Relaxed structures from a DFT study of Mo at the Σ5 (001) twist grain boundary in fcc Rh

They can include metastable forms and reference structures, such as a clean host or a free molecule. Learned potentials proposed many of the starting structures, and made any amorphous part.

A periodic cell (MoRh149), relaxed in r2SCAN with the first 20 atoms held:
150
Lattice="6.0093 6.0093 0 -6.0093 6.0093 0 -1.7949 2.9904 29.013" pbc="T T T"
Rh 1.199 3.612 0.053
Rh 1.199 9.621 0.053
Rh -1.803 6.61 1.849
Rh 4.206 6.611 1.849
Rh 0.623 1.818 2.097
Rh -0.586 4.186 2.097
Rh -4.228 5.393 2.096
Rh 1.781 5.392 2.096
Rh 0.623 7.827 2.097
Rh -3.02 9.035 2.098
Rh 2.989 9.035 2.098
Rh -0.586 10.195 2.097
Rh -1.814 4.178 28.816
Rh -4.18 5.386 28.814
Rh -3.021 7.82 28.818
Rh 2.988 7.82 28.818
Rh -5.389 9.029 28.817
Rh 0.62 9.029 28.817
Rh -1.814 10.187 28.816
Rh -4.18 11.394 28.814
Rh -1.203 2.392 3.914
Rh -2.4 4.821 3.917
Rh 3.612 4.823 3.916
Rh -0.009 6.013 3.916
Rh -3.592 7.208 3.911
Rh 2.417 7.207 3.915
Rh -1.203 8.398 3.914
Rh -0.01 12.024 3.917
Rh 1.208 3.609 3.955
Rh 1.206 9.616 3.954
Rh 0.604 1.798 5.826
Rh -0.603 4.21 5.827
Rh -4.199 5.418 5.828
Rh 1.811 5.418 5.836
Rh -1.797 6.612 5.825
Rh 4.212 6.611 5.832
Rh 0.606 7.807 5.831
Rh -2.991 9.014 5.825
Rh 3.018 9.014 5.831
Rh -0.603 10.221 5.826
Rh -1.191 2.404 7.731
Rh 1.197 3.594 7.721
Rh -2.394 4.821 7.715
Rh 0.011 6.014 7.732
Rh -3.592 7.221 7.729
Rh 2.416 7.219 7.728
Rh -1.201 8.424 7.713
Rh 1.206 9.617 7.736
Rh -2.404 10.817 7.732
Rh 0.022 12.013 7.718
Rh -0.589 4.217 9.631
Rh -4.199 5.411 9.628
Rh 1.821 5.426 9.639
Rh -1.791 6.602 9.623
Rh 4.201 6.614 9.634
Rh -5.389 7.818 9.63
Rh 0.63 7.809 9.634
Rh -2.995 9.023 9.632
Rh 2.999 9.004 9.643
Rh -0.592 10.229 9.632
Rh -1.209 2.404 11.501
Rh 1.233 3.635 11.543
Rh -2.418 4.809 11.539
Rh 0.051 6.019 11.545
Rh -3.594 7.203 11.539
Rh -1.177 8.397 11.504
Rh 1.22 9.612 11.54
Rh -2.404 10.85 11.549
Rh 0.019 12.036 11.545
Mo 2.431 7.194 11.607
Rh -0.602 4.198 13.352
Rh -1.773 6.622 13.364
Rh 4.258 6.636 13.378
Rh 0.598 7.843 13.358
Rh -5.4 7.855 13.36
Rh -2.963 8.991 13.361
Rh 3.048 9.02 13.357
Rh -0.608 10.198 13.358
Rh -4.209 5.413 13.605
Rh 1.819 5.413 13.573
Rh -1.211 2.397 15.412
Rh -1.229 8.405 15.434
Rh 0.005 4.817 15.658
Rh -2.431 5.971 15.651
Rh -4.796 7.181 15.653
Rh 1.207 7.18 15.656
Rh -3.637 9.614 15.656
Rh 2.354 9.611 15.66
Rh -0.001 10.828 15.659
Rh -2.433 11.985 15.661
Rh -1.814 4.179 17.469
Rh -4.219 5.395 17.51
Rh 1.787 5.394 17.512
Rh -0.616 6.609 17.472
Rh -3.005 7.802 17.477
Rh 3.006 7.803 17.471
Rh -5.432 8.998 17.474
Rh 0.574 8.994 17.478
Rh -1.813 10.192 17.476
Rh -0.614 12.623 17.472
Rh -1.21 2.391 19.389
Rh -0.02 4.793 19.387
Rh -2.406 6.001 19.386
Rh -4.818 7.207 19.389
Rh 1.192 7.205 19.39
Rh -1.209 8.401 19.39
Rh -3.612 9.595 19.389
Rh 2.398 9.595 19.386
Rh -0.017 10.805 19.388
Rh -2.404 12.01 19.386
Rh -1.814 4.196 21.285
Rh -4.213 5.398 21.288
Rh 1.796 5.398 21.288
Rh -0.601 6.6 21.29
Rh -3.01 7.795 21.286
Rh 2.999 7.795 21.285
Rh -5.416 9.008 21.285
Rh 0.595 9.009 21.285
Rh -1.814 10.206 21.285
Rh -0.602 12.609 21.291
Rh 0.002 4.797 23.188
Rh -2.406 5.994 23.188
Rh -4.812 7.207 23.188
Rh 1.198 7.208 23.188
Rh -7.221 8.402 23.184
Rh -1.212 8.403 23.184
Rh -3.609 9.604 23.185
Rh 2.4 9.605 23.185
Rh 0.001 10.806 23.188
Rh -2.407 12.003 23.188
Rh -1.795 4.199 25.085
Rh -4.21 5.407 25.085
Rh -0.603 6.601 25.084
Rh -3.004 7.795 25.084
Rh 3.005 7.796 25.084
Rh -5.417 9.002 25.086
Rh 0.591 9.002 25.086
Rh -1.795 10.208 25.086
Rh -4.21 11.417 25.085
Rh -0.603 12.611 25.083
Rh -0.001 4.813 26.999
Rh -2.39 6.005 26.998
Rh -4.819 7.199 26.999
Rh 1.19 7.199 26.999
Rh -7.206 8.391 27
Rh -1.197 8.391 27
Rh -3.604 9.606 26.961
Rh 2.406 9.606 26.961
Rh -0.002 10.822 26.999
Rh -2.39 12.015 26.998

A periodic cell (MoRh149), relaxed in r2SCAN with the first 20 atoms held:
150
Lattice="6.0093 6.0093 0 -6.0093 6.0093 0 -1.7949 2.9904 29.013" pbc="T T T"
Rh 1.199 3.612 0.053
Rh 1.199 9.621 0.053
Rh -1.803 6.61 1.849
Rh 4.206 6.611 1.849
Rh 0.623 1.818 2.097
Rh -0.586 4.186 2.097
Rh -4.228 5.393 2.096
Rh 1.781 5.392 2.096
Rh 0.623 7.827 2.097
Rh -3.02 9.035 2.098
Rh 2.989 9.035 2.098
Rh -0.586 10.195 2.097
Rh -1.814 4.178 28.816
Rh -4.18 5.386 28.814
Rh -3.021 7.82 28.818
Rh 2.988 7.82 28.818
Rh -5.389 9.029 28.817
Rh 0.62 9.029 28.817
Rh -1.814 10.187 28.816
Rh -4.18 11.394 28.814
Rh -1.205 2.391 3.909
Rh -2.398 4.822 3.917
Rh 3.608 4.822 3.915
Rh -0.012 6.013 3.915
Rh -3.595 7.206 3.915
Rh 2.413 7.209 3.917
Rh -1.206 8.4 3.912
Rh -0.016 12.021 3.917
Rh 1.204 3.603 3.955
Rh 1.202 9.616 3.953
Rh 0.601 1.797 5.825
Rh -0.609 4.21 5.824
Rh -4.204 5.417 5.83
Rh 1.805 5.416 5.831
Rh -1.803 6.611 5.83
Rh 4.207 6.609 5.826
Rh 0.599 7.804 5.829
Rh -2.997 9.013 5.83
Rh 3.011 9.012 5.824
Rh -0.608 10.218 5.829
Rh -1.196 2.404 7.726
Rh 1.183 3.615 7.72
Rh -2.418 4.79 7.716
Rh -0.003 6.013 7.731
Rh -3.596 7.221 7.731
Rh 2.422 7.211 7.717
Rh -1.196 8.414 7.721
Rh 1.192 9.614 7.733
Rh -2.408 10.809 7.73
Rh 0.007 12.032 7.717
Rh -0.595 4.22 9.625
Rh -4.207 5.411 9.626
Rh 1.802 5.411 9.626
Rh -1.798 6.622 9.64
Rh 4.199 6.6 9.62
Rh -5.397 7.807 9.625
Rh 0.59 7.82 9.645
Rh -2.995 9.01 9.645
Rh 2.993 9.023 9.626
Rh -0.608 10.207 9.645
Rh -1.204 2.405 11.491
Rh 1.213 3.599 11.536
Rh -2.393 4.821 11.533
Rh 0.013 6.033 11.547
Rh -3.585 7.197 11.546
Rh 2.392 7.22 11.534
Rh 1.181 9.631 11.549
Rh -2.416 10.8 11.546
Rh -0.009 12.011 11.533
Mo -1.203 8.415 11.566
Rh 3.033 9.012 13.35
Rh -0.604 4.182 13.352
Rh -1.778 6.596 13.364
Rh 4.207 6.64 13.352
Rh -5.436 7.819 13.352
Rh 0.617 7.842 13.365
Rh -3.02 8.989 13.361
Rh -0.628 10.235 13.364
Rh -4.206 5.409 13.604
Rh 1.803 5.409 13.605
Rh -1.198 2.395 15.415
Rh -1.198 8.404 15.403
Rh -4.776 7.188 15.645
Rh 2.38 9.618 15.648
Rh -2.41 11.982 15.649
Rh 0.017 4.824 15.652
Rh -2.419 5.987 15.677
Rh 1.219 7.18 15.673
Rh -3.615 9.627 15.675
Rh 0.026 10.819 15.679
Rh -1.798 4.18 17.47
Rh -4.202 5.399 17.514
Rh 1.807 5.399 17.515
Rh -0.603 6.614 17.479
Rh -2.989 7.811 17.48
Rh 3.025 7.804 17.47
Rh -5.42 9.003 17.471
Rh 0.594 8.996 17.481
Rh -1.792 10.193 17.48
Rh -0.597 12.627 17.47
Rh -1.196 2.394 19.39
Rh -0.006 4.796 19.389
Rh -2.393 6.001 19.389
Rh -4.806 7.21 19.39
Rh 1.206 7.207 19.391
Rh -1.196 8.403 19.395
Rh -3.601 9.6 19.389
Rh 2.411 9.596 19.389
Rh -0.003 10.808 19.389
Rh -2.39 12.013 19.389
Rh -1.804 4.197 21.287
Rh -4.202 5.4 21.29
Rh 1.807 5.4 21.29
Rh -0.59 6.601 21.291
Rh -3 7.797 21.287
Rh 3.01 7.797 21.287
Rh -5.405 9.011 21.287
Rh 0.604 9.011 21.287
Rh -1.804 10.208 21.287
Rh -0.591 12.611 21.291
Rh 0.01 4.799 23.189
Rh -2.398 5.995 23.189
Rh -4.804 7.209 23.189
Rh 1.206 7.21 23.189
Rh -7.213 8.404 23.184
Rh -1.204 8.404 23.184
Rh -3.602 9.605 23.186
Rh 2.408 9.606 23.186
Rh 0.009 10.808 23.189
Rh -2.399 12.005 23.189
Rh -1.79 4.2 25.086
Rh -4.205 5.408 25.086
Rh -0.598 6.602 25.084
Rh -2.998 7.797 25.085
Rh 3.011 7.797 25.085
Rh -5.412 9.003 25.086
Rh 0.597 9.004 25.087
Rh -1.79 10.209 25.087
Rh -4.205 11.417 25.086
Rh -0.598 12.612 25.084
Rh 0.001 4.813 27
Rh -2.387 6.006 26.998
Rh -4.817 7.199 26.999
Rh 1.192 7.199 26.999
Rh -7.204 8.392 27
Rh -1.194 8.392 27
Rh -3.601 9.607 26.961
Rh 2.408 9.607 26.961
Rh 0.001 10.823 27
Rh -2.387 12.015 26.998

A periodic cell (MoRh149), relaxed in r2SCAN with the first 20 atoms held:
150
Lattice="6.0093 6.0093 0 -6.0093 6.0093 0 -1.7949 2.9904 29.013" pbc="T T T"
Rh 1.199 3.612 0.053
Rh 1.199 9.621 0.053
Rh -1.803 6.61 1.849
Rh 4.206 6.611 1.849
Rh 0.623 1.818 2.097
Rh -0.586 4.186 2.097
Rh -4.228 5.393 2.096
Rh 1.781 5.392 2.096
Rh 0.623 7.827 2.097
Rh -3.02 9.035 2.098
Rh 2.989 9.035 2.098
Rh -0.586 10.195 2.097
Rh -1.814 4.178 28.816
Rh -4.18 5.386 28.814
Rh -3.021 7.82 28.818
Rh 2.988 7.82 28.818
Rh -5.389 9.029 28.817
Rh 0.62 9.029 28.817
Rh -1.814 10.187 28.816
Rh -4.18 11.394 28.814
Rh -1.206 2.391 3.911
Rh -2.4 4.822 3.914
Rh 3.609 4.822 3.915
Rh -0.012 6.012 3.915
Rh -3.595 7.206 3.915
Rh 2.414 7.207 3.914
Rh -1.206 8.401 3.913
Rh -0.013 12.021 3.915
Rh 1.203 3.606 3.953
Rh 1.203 9.616 3.953
Rh 0.599 1.794 5.824
Rh -0.608 4.209 5.824
Rh -4.204 5.416 5.829
Rh 1.805 5.416 5.829
Rh -1.802 6.61 5.826
Rh 4.206 6.61 5.825
Rh 0.6 7.805 5.826
Rh -2.998 9.011 5.825
Rh 3.012 9.013 5.824
Rh -0.609 10.218 5.825
Rh -1.196 2.404 7.719
Rh 1.195 3.605 7.729
Rh -2.409 4.802 7.726
Rh 0 6.009 7.725
Rh -3.6 7.217 7.725
Rh 2.411 7.219 7.727
Rh -1.196 8.413 7.722
Rh 1.196 9.616 7.728
Rh -2.411 10.813 7.724
Rh -0.002 12.02 7.727
Rh -0.6 4.216 9.626
Rh -4.207 5.41 9.626
Rh 1.802 5.41 9.625
Rh -1.807 6.601 9.619
Rh 4.204 6.603 9.621
Rh -5.401 7.811 9.626
Rh 0.61 7.81 9.624
Rh -3.015 9.019 9.624
Rh 2.996 9.017 9.627
Rh -0.599 10.227 9.624
Rh -1.204 2.404 11.502
Rh 1.195 3.623 11.534
Rh -2.418 4.804 11.531
Rh 0.013 6.011 11.54
Rh -3.607 7.197 11.539
Rh 2.41 7.195 11.53
Rh -1.204 8.413 11.485
Rh 1.203 9.63 11.542
Rh -2.415 10.82 11.539
Rh 0.015 12.027 11.531
Rh -0.622 4.194 13.358
Rh -1.776 6.648 13.355
Rh 4.225 6.626 13.358
Rh -5.423 7.834 13.358
Rh 0.565 7.842 13.355
Rh -2.969 8.987 13.353
Rh 3.02 8.995 13.356
Rh -0.63 10.181 13.356
Rh -4.206 5.408 13.611
Rh 1.803 5.408 13.611
Rh -1.197 2.396 15.412
Mo -1.195 8.405 15.493
Rh -4.765 7.207 15.645
Rh 2.372 9.602 15.648
Rh -2.392 11.974 15.649
Rh 0 4.835 15.651
Rh -2.411 6 15.656
Rh 1.207 7.19 15.653
Rh -3.603 9.62 15.656
Rh 0.018 10.808 15.658
Rh -1.8 4.186 17.474
Rh -4.201 5.4 17.511
Rh 1.808 5.4 17.511
Rh -0.604 6.629 17.465
Rh -2.973 7.812 17.465
Rh 3.021 7.803 17.473
Rh -5.414 9.006 17.474
Rh 0.58 8.998 17.467
Rh -1.79 10.18 17.465
Rh -0.594 12.623 17.473
Rh -1.195 2.395 19.39
Rh 0.005 4.782 19.4
Rh -2.389 6.002 19.388
Rh -4.819 7.202 19.402
Rh 1.205 7.211 19.389
Rh -1.196 8.405 19.399
Rh -3.599 9.598 19.387
Rh 2.426 9.607 19.4
Rh -0.005 10.809 19.388
Rh -2.399 12.029 19.399
Rh -1.798 4.2 21.292
Rh -4.202 5.401 21.29
Rh 1.808 5.401 21.289
Rh -0.588 6.603 21.288
Rh -2.999 7.796 21.284
Rh 3.008 7.803 21.291
Rh -5.403 9.006 21.291
Rh 0.604 9.013 21.283
Rh -1.805 10.207 21.284
Rh -0.595 12.61 21.296
Rh 0.009 4.8 23.188
Rh -2.398 5.996 23.19
Rh -4.803 7.211 23.188
Rh 1.206 7.209 23.189
Rh -7.213 8.405 23.191
Rh -1.203 8.405 23.184
Rh -3.6 9.607 23.186
Rh 2.408 9.605 23.185
Rh 0.01 10.808 23.19
Rh -2.396 12.005 23.188
Rh -1.79 4.2 25.088
Rh -4.204 5.408 25.088
Rh -0.597 6.603 25.084
Rh -2.998 7.798 25.084
Rh 3.011 7.796 25.086
Rh -5.412 9.005 25.088
Rh 0.597 9.003 25.086
Rh -1.789 10.21 25.086
Rh -4.204 11.418 25.088
Rh -0.597 12.612 25.086
Rh 0 4.814 27
Rh -2.387 6.007 26.998
Rh -4.816 7.2 27
Rh 1.193 7.199 26.999
Rh -7.203 8.392 27.001
Rh -1.194 8.392 26.999
Rh -3.601 9.608 26.961
Rh 2.408 9.606 26.962
Rh 0.002 10.823 27
Rh -2.386 12.015 26.999

A periodic cell (MoRh149), relaxed in r2SCAN with the first 20 atoms held:
150
Lattice="6.0093 6.0093 0 -6.0093 6.0093 0 -1.7949 2.9904 29.013" pbc="T T T"
Rh 1.199 3.612 0.053
Rh 1.199 9.621 0.053
Rh -1.803 6.61 1.849
Rh 4.206 6.611 1.849
Rh 0.623 1.818 2.097
Rh -0.586 4.186 2.097
Rh -4.228 5.393 2.096
Rh 1.781 5.392 2.096
Rh 0.623 7.827 2.097
Rh -3.02 9.035 2.098
Rh 2.989 9.035 2.098
Rh -0.586 10.195 2.097
Rh -1.814 4.178 28.816
Rh -4.18 5.386 28.814
Rh -3.021 7.82 28.818
Rh 2.988 7.82 28.818
Rh -5.389 9.029 28.817
Rh 0.62 9.029 28.817
Rh -1.814 10.187 28.816
Rh -4.18 11.394 28.814
Rh -1.208 2.388 3.915
Rh -2.4 4.82 3.912
Rh 3.61 4.819 3.916
Rh -0.01 6.008 3.917
Rh -3.592 7.205 3.916
Rh 2.415 7.203 3.916
Rh -1.206 8.398 3.913
Rh -0.012 12.019 3.916
Rh 1.204 3.604 3.954
Rh 1.203 9.616 3.954
Rh 0.601 1.791 5.825
Rh -0.608 4.204 5.825
Rh -4.203 5.411 5.83
Rh 1.806 5.412 5.836
Rh -1.802 6.606 5.826
Rh 4.208 6.604 5.831
Rh 0.6 7.8 5.827
Rh -2.996 9.008 5.83
Rh 3.013 9.007 5.823
Rh -0.607 10.212 5.831
Rh -1.186 2.411 7.712
Rh 1.199 3.601 7.735
Rh -2.408 4.795 7.728
Rh -0.013 6.01 7.719
Rh -3.607 7.197 7.719
Rh 2.412 7.208 7.732
Rh -1.197 8.41 7.731
Rh 1.213 9.6 7.719
Rh -2.41 10.806 7.727
Rh -0.001 12.009 7.732
Rh -0.596 4.199 9.632
Rh -4.208 5.403 9.628
Rh 1.817 5.392 9.639
Rh -1.8 6.593 9.624
Rh 4.2 6.584 9.629
Rh -5.399 7.804 9.632
Rh 0.61 7.801 9.631
Rh -3.005 9.021 9.64
Rh 2.993 9.004 9.628
Rh -0.615 10.223 9.643
Rh -1.222 2.38 11.504
Rh -2.411 4.799 11.539
Rh 0.025 5.982 11.541
Rh -3.593 7.193 11.543
Rh 2.409 7.16 11.545
Rh -1.204 8.42 11.501
Rh 1.201 9.634 11.542
Rh -0.008 12.005 11.538
Rh 1.231 3.611 11.551
Mo -2.419 10.792 11.606
Rh -0.628 4.17 13.364
Rh -1.766 6.604 13.358
Rh 4.232 6.617 13.358
Rh -5.431 7.824 13.358
Rh 0.588 7.818 13.353
Rh -2.98 8.963 13.376
Rh 3.013 8.984 13.361
Rh -0.598 10.177 13.358
Rh -4.204 5.413 13.605
Rh 1.804 5.393 13.575
Rh -1.197 2.425 15.433
Rh -1.196 8.417 15.411
Rh 0.014 4.832 15.659
Rh -2.418 5.992 15.656
Rh -4.78 7.206 15.652
Rh 1.227 7.2 15.651
Rh -3.627 9.64 15.66
Rh 2.38 9.639 15.652
Rh 0.01 10.858 15.663
Rh -2.419 12.009 15.66
Rh -1.8 4.201 17.477
Rh -4.205 5.416 17.511
Rh 1.803 5.418 17.512
Rh -0.601 6.63 17.472
Rh -2.988 7.821 17.473
Rh 3.017 7.824 17.472
Rh -5.417 9.017 17.477
Rh 0.59 9.018 17.471
Rh -1.8 10.209 17.471
Rh -0.605 12.643 17.476
Rh -1.199 2.407 19.39
Rh -0.006 4.811 19.389
Rh -2.393 6.016 19.386
Rh -4.807 7.222 19.389
Rh 1.201 7.225 19.389
Rh -1.199 8.418 19.389
Rh -3.602 9.611 19.387
Rh 2.409 9.613 19.387
Rh -0.007 10.819 19.386
Rh -2.395 12.025 19.387
Rh -1.806 4.209 21.286
Rh -4.204 5.411 21.288
Rh 1.806 5.412 21.288
Rh -0.593 6.613 21.29
Rh -3.002 7.809 21.286
Rh 3.008 7.808 21.285
Rh -5.407 9.021 21.285
Rh 0.602 9.021 21.285
Rh -1.805 10.218 21.285
Rh -0.592 12.621 21.29
Rh 0.008 4.807 23.188
Rh -2.4 6.004 23.188
Rh -4.805 7.217 23.188
Rh 1.204 7.217 23.188
Rh -7.215 8.413 23.183
Rh -1.205 8.413 23.184
Rh -3.603 9.615 23.185
Rh 2.407 9.614 23.185
Rh 0.009 10.816 23.188
Rh -2.399 12.013 23.188
Rh -1.791 4.205 25.086
Rh -4.205 5.414 25.086
Rh -0.599 6.608 25.083
Rh -2.999 7.803 25.084
Rh 3.01 7.803 25.084
Rh -5.413 9.01 25.086
Rh 0.596 9.009 25.086
Rh -1.79 10.215 25.086
Rh -4.205 11.423 25.085
Rh -0.598 12.618 25.084
Rh 0.001 4.817 26.999
Rh -2.387 6.009 26.998
Rh -4.816 7.203 26.998
Rh 1.193 7.202 26.999
Rh -7.204 8.395 27
Rh -1.194 8.395 26.999
Rh -3.601 9.61 26.961
Rh 2.408 9.61 26.961
Rh 0.001 10.826 27
Rh -2.387 12.018 26.998

A periodic cell (MoRh149), relaxed in r2SCAN with the first 20 atoms held:
150
Lattice="6.0093 6.0093 0 -6.0093 6.0093 0 -1.7949 2.9904 29.013" pbc="T T T"
Rh 1.199 3.612 0.053
Rh 1.199 9.621 0.053
Rh -1.803 6.61 1.849
Rh 4.206 6.611 1.849
Rh 0.623 1.818 2.097
Rh -0.586 4.186 2.097
Rh -4.228 5.393 2.096
Rh 1.781 5.392 2.096
Rh 0.623 7.827 2.097
Rh -3.02 9.035 2.098
Rh 2.989 9.035 2.098
Rh -0.586 10.195 2.097
Rh -1.814 4.178 28.816
Rh -4.18 5.386 28.814
Rh -3.021 7.82 28.818
Rh 2.988 7.82 28.818
Rh -5.389 9.029 28.817
Rh 0.62 9.029 28.817
Rh -1.814 10.187 28.816
Rh -4.18 11.394 28.814
Rh -1.204 2.391 3.913
Rh -2.398 4.821 3.915
Rh 3.612 4.822 3.916
Rh -0.01 6.012 3.916
Rh -3.592 7.206 3.915
Rh 2.417 7.206 3.915
Rh -1.203 8.401 3.913
Rh -0.01 12.021 3.916
Rh 1.205 3.606 3.953
Rh 1.205 9.616 3.953
Rh 0.605 1.795 5.827
Rh -0.603 4.208 5.826
Rh -4.199 5.416 5.831
Rh 1.811 5.416 5.831
Rh -1.797 6.609 5.827
Rh 4.212 6.61 5.827
Rh 0.605 7.805 5.827
Rh -2.992 9.011 5.826
Rh 3.017 9.012 5.826
Rh -0.604 10.218 5.827
Rh -1.188 2.404 7.724
Rh 1.204 3.606 7.729
Rh -2.403 4.802 7.726
Rh 0.008 6.008 7.727
Rh -3.592 7.217 7.728
Rh 2.417 7.217 7.728
Rh -1.188 8.413 7.724
Rh 1.203 9.615 7.73
Rh -2.403 10.812 7.727
Rh 0.007 12.018 7.727
Rh -0.59 4.215 9.628
Rh -4.198 5.409 9.626
Rh 1.813 5.409 9.628
Rh -1.795 6.603 9.621
Rh 4.213 6.603 9.624
Rh -5.391 7.81 9.627
Rh 0.62 7.809 9.628
Rh -3.003 9.016 9.629
Rh 3.009 9.017 9.629
Rh -0.59 10.222 9.627
Rh -1.189 2.403 11.502
Rh 1.216 3.62 11.543
Rh -2.4 4.811 11.536
Rh 0.025 6.009 11.541
Rh -3.596 7.199 11.536
Rh 2.415 7.196 11.543
Rh -1.187 8.41 11.501
Rh 1.219 9.626 11.543
Rh -2.401 10.821 11.54
Rh 0.028 12.014 11.536
Rh -0.612 4.191 13.359
Rh -1.775 6.623 13.358
Rh 4.253 6.619 13.354
Rh -5.407 7.838 13.359
Rh 0.597 7.836 13.361
Rh -2.972 8.993 13.351
Rh 3.036 8.991 13.36
Rh -0.604 10.2 13.356
Rh -4.179 5.411 13.579
Rh 1.814 5.411 13.6
Rh -1.197 2.397 15.407
Rh -1.217 8.406 15.44
Rh -3.659 9.629 15.635
Rh -0.007 4.836 15.659
Rh -2.441 5.972 15.65
Rh -4.798 7.179 15.653
Rh 1.204 7.188 15.66
Rh 2.371 9.612 15.651
Rh 0.006 10.835 15.659
Rh -2.444 12.014 15.656
Mo -1.83 10.188 17.404
Rh -1.814 4.187 17.474
Rh -4.23 5.38 17.509
Rh 1.81 5.397 17.512
Rh -0.631 6.628 17.472
Rh -3 7.833 17.464
Rh 3.024 7.801 17.474
Rh -5.425 9.017 17.47
Rh 0.551 9.009 17.469
Rh -0.616 12.604 17.475
Rh -1.207 2.394 19.39
Rh -0.019 4.804 19.386
Rh -2.411 6.007 19.384
Rh -4.816 7.212 19.385
Rh 1.191 7.21 19.385
Rh -1.217 8.418 19.378
Rh -3.598 9.606 19.376
Rh 2.393 9.594 19.387
Rh -0.028 10.803 19.382
Rh -2.396 11.998 19.372
Rh -1.814 4.2 21.284
Rh -4.199 5.409 21.299
Rh 1.801 5.4 21.28
Rh -0.594 6.59 21.299
Rh -3.009 7.801 21.281
Rh 2.99 7.814 21.296
Rh -5.429 9.004 21.294
Rh 0.591 9.013 21.28
Rh -1.813 10.208 21.285
Rh -0.604 12.61 21.285
Rh 0.002 4.8 23.189
Rh -2.407 5.997 23.189
Rh -4.812 7.211 23.189
Rh 1.198 7.21 23.187
Rh -7.221 8.406 23.186
Rh -1.211 8.405 23.18
Rh -3.609 9.607 23.181
Rh 2.4 9.607 23.187
Rh 0.001 10.81 23.184
Rh -2.408 12.007 23.184
Rh -1.795 4.201 25.089
Rh -4.211 5.406 25.084
Rh -0.605 6.604 25.082
Rh -3.005 7.798 25.084
Rh 3.007 7.797 25.082
Rh -5.417 9.007 25.084
Rh 0.591 9.003 25.086
Rh -1.795 10.21 25.085
Rh -4.21 11.419 25.085
Rh -0.603 12.612 25.083
Rh -0.003 4.815 27
Rh -2.391 6.006 26.998
Rh -4.82 7.2 27.001
Rh 1.19 7.2 27
Rh -7.205 8.393 27
Rh -1.198 8.392 26.999
Rh -3.605 9.608 26.96
Rh 2.406 9.606 26.961
Rh -0.001 10.822 26.998
Rh -2.389 12.016 26.997
